Crystal record: Hf8Fe3Ni (P422)

Hf8Fe3Ni was built from Zr2Ge (I4/mcm; itself a constructed crystal) by replacing Ge by Ni, then replacing 75% of the Ni by Fe in an ordered pattern, then replacing Zr by Hf.

Method
Our DFT code relaxed the cell in PBEsol, with our DFT code's soft PAW datasets, plane waves to 420 eV, Gaussian smearing of 0.1 eV. A copy was also relaxed with the hybrid HSE06 (our DFT code) and the machine-learned potential PET-OMat-S.

Computing times, on virtual CPUs of a shared AMD EPYC server
Method | k-points | One run
PBEsol (our DFT code) | 6×6×6 | 2.7 min on 1 CPU
r2SCAN (our DFT code) | 6×6×6 | 2.8 min on 1 CPU
mBEEF (VASP) | 6×6×6 | not given
HSEsol (our DFT code) | 6×6×6 | 1.7 min on 16 CPUs
HSE06 (our DFT code) | 6×6×6 | 1.9 min on 16 CPUs
PET-OMat-S | n/a | under 1 s on 1 CPU
One run is the wall time to compute the 12-atom cell from scratch, at fixed geometry with those k-points, plus any analysis of its bands, orbitals and charges, which differs between methods.

The properties listed below are for a state with no moment on Fe or Ni. HSE06 tends to make a metal's bands too wide and its moments too large, so a GGA is often nearer to measurement. The density of states is a broadened average over interpolated bands, and can be 20% or more from the value at the Fermi level itself.

Properties
Property | PBEsol | HSE06 | PET-OMat-S
Formation energy (eV/atom) | −0.245 | 0.127 | −0.222
Volume per atom (Å³) | 17.52 | 18.16 | 18.18
Bulk modulus (GPa) | 143 | n/a | 126
Density of states within 0.4 eV of E_F (states/eV per atom) | 1.01 | 0.59 | n/a
Shear modulus (GPa) | 38 | n/a | 25
Debye temperature from elasticity (K) | 222 | n/a | 182

It has no band gap in PBEsol, and the states at the Fermi level are mainly Hf d and Fe d. It has none in HSEsol or HSE06 either.

Stability
At 0 K, PBEsol finds no imaginary vibration at the zone centre.

Structure
The crystal is tetragonal (P422). Its primitive cell in POSCAR format:
Hf8Fe3Ni
1.0
0 0 5.5385
-6.1612 0 0
0 -6.1612 0
Fe Ni Hf
3 1 8
Direct
0.25 0 0
0.75 0.5 0.5
0.75 0 0
0.25 0.5 0.5
0.9981 0.8257 0.3198
0.5019 0.3198 0.8257
0.5019 0.6802 0.1743
0.9981 0.1743 0.6802
0.9981 0.6802 0.8257
0.5019 0.1743 0.3198
0.5019 0.8257 0.6802
0.9981 0.3198 0.1743